Relaxed surfaces of PdSiTe (P213)

Miller indices refer to the conventional cell with roughly a = 6.2 Å. A slab's termination, or an adsorbate's site, needn't be the most stable one. Unless it was free, the lattice is the bulk crystal's, which may come from another functional.

A (100) slab with H added as an adsorbate (1 H, 8 Pd, 8 Si and 8 Te atoms), relaxed in RPBE with the first 16 atoms held:
25
Lattice="6.2975 0 0 0 6.2975 0 0 0 25.318" pbc="T T F"
Te 2.508 3.802 5.797
Pd 1.624 1.336 6.622
Si 5.874 2.429 6.58
Pd 4.904 4.533 6.952
Si 0.95 5.358 7.306
Te 4.044 0.722 7.372
Te 0.614 2.431 9.131
Si 3.763 3.99 9.122
Pd 1.57 4.887 9.706
Pd 4.417 1.709 9.99
Si 2.185 0.818 10.572
Te 5.345 5.509 10.594
Si 5.334 2.331 12.246
Te 2.196 3.937 12.224
Pd 1.268 1.44 12.828
Pd 4.718 4.559 13.112
Te 3.767 0.77 13.669
Si 0.634 5.454 13.686
Te 0.715 2.313 15.447
Si 3.941 4.033 15.437
Pd 1.609 4.815 15.878
Pd 4.489 1.661 16.06
Si 2.379 0.654 16.597
Te 5.444 5.5 17.05
H 2.169 0.897 18.079

A (100) slab (8 Pd, 8 Si and 8 Te atoms), relaxed in RPBE with the first 16 atoms held:
24
Lattice="6.2975 0 0 0 6.2975 0 0 0 25.318" pbc="T T F"
Te 2.508 3.802 5.797
Pd 1.624 1.336 6.622
Si 5.874 2.429 6.58
Pd 4.904 4.533 6.952
Si 0.95 5.358 7.306
Te 4.044 0.722 7.372
Te 0.614 2.431 9.131
Si 3.763 3.99 9.122
Pd 1.57 4.887 9.706
Pd 4.417 1.709 9.99
Si 2.185 0.818 10.572
Te 5.345 5.509 10.594
Si 5.334 2.331 12.246
Te 2.196 3.937 12.224
Pd 1.268 1.44 12.828
Pd 4.718 4.559 13.112
Te 3.763 0.715 13.685
Si 0.615 5.455 13.693
Te 0.872 2.414 15.45
Si 4.08 4.08 15.508
Pd 1.735 4.898 15.877
Si 2.699 0.704 16.226
Pd 4.747 1.794 16.186
Te 5.629 5.626 17.029
